Relaxed structures: Pm-3m SrMnO3(111) on Cmc21 Si2N2O(110)

2 cells of SrMnO3(111) on 2 of Si2N2O(110), with [01-1] along [1-10]; the film is strained by +4.5% and −2.6% in the plane and −0.2% along its normal. The learned potential PET-MAD placed the film on the substrate, for up to three pairs of terminations. DFT then relaxed up to 6 Å on each side of the interface, with the rest of the substrate held and the rest of the film rigid, and the same atoms of each slab alone.

The interface (22 Mn, 32 N, 82 O, 32 Si and 22 Sr atoms), relaxed in r2SCAN+rVV10:
190
Lattice="0 5.2174 0 -9.6977 0 0 0 0 57.6" pbc="T T F"
N -8.97 2.259 7.138
N -4.121 2.259 7.138
Si -7.467 2.621 7.555
Si -2.618 2.621 7.555
O -6.883 4.103 7.665
O -2.034 4.103 7.665
N -6.517 1.462 8.297
N -1.668 1.462 8.297
Si -9.67 1.683 8.538
Si -4.821 1.683 8.538
Si -7.272 0.007 8.818
Si -2.423 0.007 8.818
N -8.953 0.19 9.106
N -4.104 0.19 9.106
O -9.477 2.77 9.773
O -4.628 2.77 9.773
Si -4.852 4.314 10.223
Si -0.003 4.314 10.223
N -6.53 4.71 10.282
N -1.681 4.71 10.282
N -8.95 4.506 11.762
N -4.102 4.506 11.762
Si -7.278 4.879 11.826
Si -2.429 4.879 11.826
O -7.019 1.174 12.356
O -2.17 1.174 12.356
N -6.524 3.775 12.917
N -1.675 3.775 12.917
Si -4.85 4.005 13.233
Si -0.001 4.005 13.233
Si -7.274 2.328 13.471
Si -2.425 2.328 13.471
N -8.948 2.558 13.787
N -4.1 2.558 13.787
O -9.443 5.16 14.347
O -4.594 5.16 14.347
Si -4.85 1.455 14.882
Si -0.001 1.455 14.882
N -6.524 1.84 14.947
N -1.675 1.84 14.947
N -8.948 1.605 16.424
N -4.1 1.605 16.424
Si -7.274 1.991 16.489
Si -2.425 1.991 16.489
O -7.019 3.503 17.024
O -2.17 3.503 17.024
N -6.524 0.887 17.585
N -1.675 0.887 17.585
Si -4.85 1.118 17.901
Si -0.001 1.118 17.901
Si -7.274 4.658 18.139
Si -2.425 4.658 18.139
N -8.948 4.888 18.455
N -4.1 4.888 18.455
O -9.443 2.272 19.015
O -4.594 2.272 19.015
Si -4.852 3.78 19.549
Si -0.006 3.785 19.551
N -6.527 4.165 19.619
N -1.677 4.169 19.611
N -4.103 3.909 21.092
N -8.956 3.98 21.096
Si -2.449 4.405 21.134
Si -7.28 4.375 21.152
O -2.384 0.78 21.464
O -7.037 0.692 21.627
N -6.551 3.305 22.314
N -1.684 3.346 22.281
Si -9.693 3.479 22.574
Si -4.849 3.507 22.583
Si -2.437 1.813 22.737
Si -7.268 1.79 22.817
N -8.946 2.032 23.115
N -4.073 2.128 23.275
O -4.691 4.725 23.639
O -9.24 4.581 23.756
N -1.66 1.16 24.035
Si -0.056 0.901 24.147
Si -4.958 1 24.257
N -6.591 1.369 24.296
Sr -6.986 4.157 25.23
O -9.262 1.038 25.738
O -4.597 0.78 25.864
Sr -2.533 2.121 26.047
O -4.803 3.382 26.163
O -2.367 4.596 26.241
Mn -3.933 4.636 26.981
Mn -8.884 1.978 27.256
O -8.089 3.506 27.704
O -0.767 2.119 28.002
Sr -5.561 2.057 28.089
O -3.257 0.837 28.227
O -7.94 0.925 28.231
O -5.732 4.718 28.248
Sr -0.946 4.683 28.249
O -3.245 3.418 28.347
Mn -7.226 4.662 29.22
Mn -2.587 2.065 29.351
O -6.621 3.222 30.225
O -1.664 0.732 30.349
O -9 4.624 30.282
O -4.098 2.043 30.4
O -1.636 3.318 30.4
Sr -4.108 4.669 30.372
O -6.515 0.624 30.456
Sr -8.976 2.03 30.456
Mn -5.744 2.034 31.45
Mn -0.895 4.643 31.45
O -4.936 0.73 32.542
O -0.087 0.73 32.542
O -7.36 2.034 32.542
Sr -2.511 2.034 32.542
O -4.936 3.338 32.542
O -0.087 3.338 32.542
Sr -7.36 4.643 32.542
O -2.511 4.643 32.542
Mn -8.976 2.034 33.634
Mn -4.128 4.643 33.634
O -8.168 0.73 34.726
O -3.32 0.73 34.726
Sr -5.744 2.034 34.726
O -0.895 2.034 34.726
O -8.168 3.338 34.726
O -3.32 3.338 34.726
O -5.744 4.643 34.726
Sr -0.895 4.643 34.726
Mn -2.511 2.034 35.818
Mn -7.36 4.643 35.818
O -6.552 0.73 36.91
O -1.703 0.73 36.91
Sr -8.976 2.034 36.91
O -4.128 2.034 36.91
O -6.552 3.338 36.91
O -1.703 3.338 36.91
O -8.976 4.643 36.91
Sr -4.128 4.643 36.91
Mn -5.744 2.034 38.002
Mn -0.895 4.643 38.002
O -4.936 0.73 39.094
O -0.087 0.73 39.094
O -7.36 2.034 39.094
Sr -2.511 2.034 39.094
O -4.936 3.338 39.094
O -0.087 3.338 39.094
Sr -7.36 4.643 39.094
O -2.511 4.643 39.094
Mn -8.976 2.034 40.186
Mn -4.128 4.643 40.186
O -8.168 0.73 41.278
O -3.32 0.73 41.278
Sr -5.744 2.034 41.278
O -0.895 2.034 41.278
O -8.168 3.338 41.278
O -3.32 3.338 41.278
O -5.744 4.643 41.278
Sr -0.895 4.643 41.278
Mn -2.511 2.034 42.37
Mn -7.36 4.643 42.37
O -6.552 0.73 43.462
O -1.703 0.73 43.462
Sr -8.976 2.034 43.462
O -4.128 2.034 43.462
O -6.552 3.338 43.462
O -1.703 3.338 43.462
O -8.976 4.643 43.462
Sr -4.128 4.643 43.462
Mn -5.817 1.968 44.579
Mn -0.87 4.647 44.602
O -0.003 0.738 45.535
Sr -2.559 2.078 45.48
O -4.975 0.656 45.635
O -0.204 3.242 45.586
O -2.531 4.722 45.634
O -7.21 2.09 45.671
Sr -7.455 4.622 45.699
O -4.85 3.365 46.183
Mn -3.918 4.752 46.775
Mn -9.386 1.97 46.873
O -8.312 0.768 47.732
O -1.269 1.65 47.68
O -8.485 3.251 47.758
O -3.871 0.979 47.942
Sr -6.181 2.085 48.003
O -3.131 3.777 48.231
Mn -2.668 2.116 48.613
Mn -8.211 4.615 48.891
O -6.478 4.521 48.953
O -9.371 4.665 50.134
O -2.434 2.003 50.299
Sr -1.911 4.721 50.288

The strained slab of Pm-3m SrMnO3(111) alone (22 Mn, 66 O and 22 Sr atoms), relaxed in r2SCAN+rVV10:
110
Lattice="0 5.2174 0 -9.6977 0 0 0 0 38.4" pbc="T T F"
O -8.339 1.752 6.804
Sr -2.975 1.898 7.074
Sr -6.994 4.545 7.058
O -5.01 0.583 7.231
O -5.025 3.221 7.236
O -2.616 4.502 7.202
Mn -4.155 4.507 8.116
Mn -8.906 1.959 8.339
O -0.876 1.858 8.644
O -8.415 3.493 8.939
Sr -5.665 1.902 9.321
O -3.376 0.625 9.378
O -8.141 0.841 9.365
O -3.358 3.184 9.385
O -5.959 4.512 9.385
Sr -1.19 4.506 9.354
Mn -2.754 1.896 10.508
Mn -7.424 4.522 10.473
O -6.825 3.085 11.375
O -1.794 0.588 11.488
O -4.208 1.909 11.527
O -1.761 3.17 11.488
O -9.145 4.505 11.461
O -6.666 0.482 11.583
Sr -4.264 4.51 11.554
Sr -9.139 1.883 11.679
Mn -5.928 1.886 12.639
Mn -1.079 4.494 12.639
O -5.12 0.581 13.731
O -0.271 0.581 13.731
O -7.544 1.886 13.731
Sr -2.695 1.886 13.731
O -5.12 3.19 13.731
O -0.271 3.19 13.731
Sr -7.544 4.494 13.731
O -2.695 4.494 13.731
Mn -9.161 1.886 14.823
Mn -4.312 4.494 14.823
O -8.352 0.581 15.915
O -3.503 0.581 15.915
Sr -5.928 1.886 15.915
O -1.079 1.886 15.915
O -8.352 3.19 15.915
O -3.503 3.19 15.915
O -5.928 4.494 15.915
Sr -1.079 4.494 15.915
Mn -2.695 1.886 17.007
Mn -7.544 4.494 17.007
O -6.736 0.581 18.099
O -1.887 0.581 18.099
Sr -9.161 1.886 18.099
O -4.312 1.886 18.099
O -6.736 3.19 18.099
O -1.887 3.19 18.099
O -9.161 4.494 18.099
Sr -4.312 4.494 18.099
Mn -5.928 1.886 19.191
Mn -1.079 4.494 19.191
O -5.12 0.581 20.282
O -0.271 0.581 20.282
O -7.544 1.886 20.282
Sr -2.695 1.886 20.282
O -5.12 3.19 20.282
O -0.271 3.19 20.282
Sr -7.544 4.494 20.282
O -2.695 4.494 20.282
Mn -9.161 1.886 21.374
Mn -4.312 4.494 21.374
O -8.352 0.581 22.466
O -3.503 0.581 22.466
Sr -5.928 1.886 22.466
O -1.079 1.886 22.466
O -8.352 3.19 22.466
O -3.503 3.19 22.466
O -5.928 4.494 22.466
Sr -1.079 4.494 22.466
Mn -2.695 1.886 23.558
Mn -7.544 4.494 23.558
O -6.736 0.581 24.65
O -1.887 0.581 24.65
Sr -9.161 1.886 24.65
O -4.312 1.886 24.65
O -6.736 3.19 24.65
O -1.887 3.19 24.65
O -9.161 4.494 24.65
Sr -4.312 4.494 24.65
Mn -6.002 1.819 25.767
Mn -1.054 4.499 25.79
O -0.187 0.59 26.723
Sr -2.743 1.929 26.669
O -5.159 0.508 26.823
O -0.388 3.094 26.774
O -2.715 4.574 26.822
O -7.394 1.941 26.86
Sr -7.639 4.473 26.887
O -5.034 3.217 27.372
Mn -4.102 4.603 27.964
Mn -9.57 1.822 28.061
O -8.496 0.619 28.921
O -1.453 1.502 28.868
O -8.669 3.103 28.946
O -4.055 0.831 29.131
Sr -6.365 1.936 29.191
O -3.316 3.629 29.419
Mn -2.852 1.968 29.802
O -6.662 4.373 30.142
Mn -8.395 4.467 30.08
O -9.555 4.517 31.323
O -2.619 1.855 31.488
Sr -2.095 4.573 31.477

The interface (22 Mn, 32 N, 82 O, 32 Si and 22 Sr atoms), relaxed in r2SCAN+rVV10:
190
Lattice="0 5.2174 0 -9.6977 0 0 0 0 56" pbc="T T F"
N -8.97 2.259 6.846
N -4.121 2.259 6.846
Si -7.467 2.621 7.262
Si -2.618 2.621 7.262
O -6.883 4.103 7.372
O -2.034 4.103 7.372
N -6.517 1.462 8.004
N -1.668 1.462 8.004
Si -9.67 1.683 8.246
Si -4.821 1.683 8.246
Si -7.272 0.007 8.525
Si -2.423 0.007 8.525
N -8.953 0.19 8.813
N -4.104 0.19 8.813
O -9.477 2.77 9.48
O -4.628 2.77 9.48
Si -4.852 4.314 9.931
Si -0.003 4.314 9.931
N -6.53 4.71 9.989
N -1.681 4.71 9.989
N -8.95 4.506 11.47
N -4.102 4.506 11.47
Si -7.278 4.879 11.533
Si -2.429 4.879 11.533
O -7.019 1.174 12.064
O -2.17 1.174 12.064
N -6.524 3.775 12.624
N -1.675 3.775 12.624
Si -4.85 4.005 12.94
Si -0.001 4.005 12.94
Si -7.274 2.328 13.178
Si -2.425 2.328 13.178
N -8.948 2.558 13.494
N -4.1 2.558 13.494
O -9.443 5.16 14.055
O -4.594 5.16 14.055
Si -4.85 1.455 14.59
Si -0.001 1.455 14.59
N -6.524 1.84 14.655
N -1.675 1.84 14.655
N -8.948 1.605 16.132
N -4.1 1.605 16.132
Si -7.274 1.991 16.197
Si -2.425 1.991 16.197
O -7.019 3.503 16.732
O -2.17 3.503 16.732
N -6.524 0.887 17.293
N -1.675 0.887 17.293
Si -4.85 1.118 17.608
Si -0.001 1.118 17.608
Si -7.274 4.658 17.846
Si -2.425 4.658 17.846
N -8.948 4.888 18.162
N -4.1 4.888 18.162
O -9.443 2.272 18.723
O -4.594 2.272 18.723
Si -0.001 3.781 19.236
Si -4.85 3.79 19.266
N -6.521 4.193 19.343
N -1.679 4.151 19.325
N -8.926 3.891 20.751
N -4.109 3.988 20.815
Si -7.269 4.327 20.9
Si -2.416 4.271 20.881
O -2.099 0.54 21.447
O -6.99 0.596 21.517
N -1.681 3.128 21.968
N -6.522 3.23 22.017
Si 0.001 3.361 22.186
Si -4.838 3.481 22.294
Si -2.426 1.675 22.577
Si -7.258 1.777 22.623
N -4.113 1.966 22.677
N -8.951 1.962 22.81
O -9.354 4.541 23.206
O -4.579 4.62 23.491
Si -0.044 0.788 23.739
Si -4.881 0.978 23.853
N -1.708 1.071 24.045
N -6.531 1.358 24.131
O -4.399 1.789 25.204
O -9.287 0.585 25.277
Mn -6.042 2.322 25.844
Mn -1.265 0.214 25.912
O -7.899 2.581 26.698
O -3.055 5.193 26.71
O -5.431 3.787 26.759
O -0.664 3.962 26.82
Sr -2.93 2.691 26.863
Sr -7.748 5.068 26.875
O -5.731 1.157 27.112
O -0.891 1.395 27.139
Mn -9.344 2.61 27.841
Mn -4.506 5.153 27.861
O -8.611 1.28 28.939
O -3.777 1.273 28.938
O -8.62 3.889 28.97
O -3.768 3.878 28.97
Sr -6.195 2.564 29.096
O -1.371 2.645 29.145
O -6.208 5.108 29.122
Sr -1.346 5.192 29.11
Mn -2.951 2.579 30.098
Mn -7.805 5.181 30.096
O -7.088 1.272 31.207
O -2.239 1.272 31.207
Sr -9.512 2.577 31.207
O -4.663 2.577 31.207
O -7.088 3.881 31.207
O -2.239 3.881 31.207
O -9.512 5.186 31.207
Sr -4.663 5.186 31.207
Mn -6.279 2.577 32.299
Mn -1.431 5.186 32.299
O -5.471 1.272 33.391
O -0.623 1.272 33.391
O -7.896 2.577 33.391
Sr -3.047 2.577 33.391
O -5.471 3.881 33.391
O -0.623 3.881 33.391
Sr -7.896 5.186 33.391
O -3.047 5.186 33.391
Mn -9.512 2.577 34.483
Mn -4.663 5.186 34.483
O -8.704 1.272 35.575
O -3.855 1.272 35.575
Sr -6.279 2.577 35.575
O -1.431 2.577 35.575
O -8.704 3.881 35.575
O -3.855 3.881 35.575
O -6.279 5.186 35.575
Sr -1.431 5.186 35.575
Mn -3.047 2.577 36.666
Mn -7.896 5.186 36.666
O -7.088 1.272 37.758
O -2.239 1.272 37.758
Sr -9.512 2.577 37.758
O -4.663 2.577 37.758
O -7.088 3.881 37.758
O -2.239 3.881 37.758
O -9.512 5.186 37.758
Sr -4.663 5.186 37.758
Mn -6.279 2.577 38.85
Mn -1.431 5.186 38.85
O -5.471 1.272 39.942
O -0.623 1.272 39.942
O -7.896 2.577 39.942
Sr -3.047 2.577 39.942
O -5.471 3.881 39.942
O -0.623 3.881 39.942
Sr -7.896 5.186 39.942
O -3.047 5.186 39.942
Mn -9.512 2.577 41.034
Mn -4.663 5.186 41.034
O -8.704 1.272 42.126
O -3.855 1.272 42.126
Sr -6.279 2.577 42.126
O -1.431 2.577 42.126
O -8.704 3.881 42.126
O -3.855 3.881 42.126
O -6.279 5.186 42.126
Sr -1.431 5.186 42.126
Mn -3.047 2.577 43.218
Mn -7.896 5.186 43.218
O -7.173 1.361 44.171
Sr -4.731 5.174 44.219
O -4.736 2.592 44.347
O -9.549 5.18 44.287
O -2.358 1.241 44.382
Sr -9.454 2.574 44.415
O -2.373 3.915 44.361
O -7.074 3.979 44.38
Mn -1.35 5.181 45.336
Mn -6.367 2.519 45.42
O -5.648 0.998 46.29
O -7.839 2.535 46.447
O -0.782 1.274 46.468
O -0.832 3.885 46.465
Sr -3.054 2.547 46.557
Sr -8.168 5.152 46.706
O -5.432 3.521 46.822
O -3.287 5.203 47.286
Mn -5.006 5.113 47.513
Mn -0.205 2.523 47.944
O -8.981 3.848 48.633
O -8.979 1.22 48.672
O -1.808 2.547 48.694
Sr -6.946 2.538 48.825
Sr -1.366 5.139 48.873
O -5.908 0.093 48.954

The strained slab of Pm-3m SrMnO3(111) alone (22 Mn, 66 O and 22 Sr atoms), relaxed in r2SCAN+rVV10:
110
Lattice="0 5.2174 0 -9.6977 0 0 0 0 38.4" pbc="T T F"
O -1.503 4.657 6.962
O -4.621 1.989 7.058
Sr -2.307 1.99 7.492
O -7.258 2.286 8.196
Mn -5.61 2.127 8.376
Mn -1.168 4.699 8.578
O -0.019 0.657 9.034
O -0.705 3.164 9.149
O -2.576 0.011 9.317
O -5.185 3.48 9.307
Sr -7.517 4.657 9.37
O -5.43 0.809 9.453
Mn -9.471 2.031 10.483
Mn -4.344 4.732 10.458
O -8.636 3.461 11.325
O -8.462 0.839 11.429
O -3.661 3.414 11.542
O -3.795 0.77 11.641
O -1.356 1.997 11.635
O -6.282 4.631 11.598
Sr -6.056 2.072 11.669
Sr -1.373 4.649 11.722
Mn -2.929 2.07 12.604
Mn -7.777 4.687 12.624
O -7.051 0.768 13.746
O -2.202 0.768 13.746
Sr -9.475 2.072 13.746
O -4.626 2.072 13.746
O -7.051 3.377 13.746
O -2.202 3.377 13.746
O -9.475 4.681 13.746
Sr -4.626 4.681 13.746
Mn -6.242 2.072 14.838
Mn -1.394 4.681 14.838
O -5.434 0.768 15.93
O -0.586 0.768 15.93
O -7.859 2.072 15.93
Sr -3.01 2.072 15.93
O -5.434 3.377 15.93
O -0.586 3.377 15.93
Sr -7.859 4.681 15.93
O -3.01 4.681 15.93
Mn -9.475 2.072 17.022
Mn -4.626 4.681 17.022
O -8.667 0.768 18.114
O -3.818 0.768 18.114
Sr -6.242 2.072 18.114
O -1.394 2.072 18.114
O -8.667 3.377 18.114
O -3.818 3.377 18.114
O -6.242 4.681 18.114
Sr -1.394 4.681 18.114
Mn -3.01 2.072 19.206
Mn -7.859 4.681 19.206
O -7.051 0.768 20.298
O -2.202 0.768 20.298
Sr -9.475 2.072 20.298
O -4.626 2.072 20.298
O -7.051 3.377 20.298
O -2.202 3.377 20.298
O -9.475 4.681 20.298
Sr -4.626 4.681 20.298
Mn -6.242 2.072 21.39
Mn -1.394 4.681 21.39
O -5.434 0.768 22.482
O -0.586 0.768 22.482
O -7.859 2.072 22.482
Sr -3.01 2.072 22.482
O -5.434 3.377 22.482
O -0.586 3.377 22.482
Sr -7.859 4.681 22.482
O -3.01 4.681 22.482
Mn -9.475 2.072 23.573
Mn -4.626 4.681 23.573
O -8.667 0.768 24.665
O -3.818 0.768 24.665
Sr -6.242 2.072 24.665
O -1.394 2.072 24.665
O -8.667 3.377 24.665
O -3.818 3.377 24.665
O -6.242 4.681 24.665
Sr -1.394 4.681 24.665
Mn -3.01 2.072 25.757
Mn -7.859 4.681 25.757
O -7.136 0.857 26.71
O -9.512 4.675 26.826
Sr -4.694 4.67 26.758
O -2.321 0.736 26.921
O -4.699 2.088 26.886
O -2.336 3.411 26.9
O -7.037 3.474 26.919
Sr -9.417 2.07 26.955
Mn -1.313 4.676 27.875
Mn -6.33 2.014 27.959
O -5.611 0.494 28.829
O -0.745 0.77 29.008
O -7.802 2.03 28.986
O -0.794 3.38 29.004
Sr -3.017 2.043 29.096
Sr -8.131 4.648 29.245
O -5.395 3.017 29.361
O -3.25 4.699 29.825
Mn -4.969 4.609 30.052
Mn -0.168 2.019 30.484
O -8.942 0.715 31.211
O -1.771 2.042 31.233
O -8.944 3.344 31.172
Sr -6.909 2.034 31.364
Sr -1.329 4.635 31.412
O -5.871 4.806 31.493
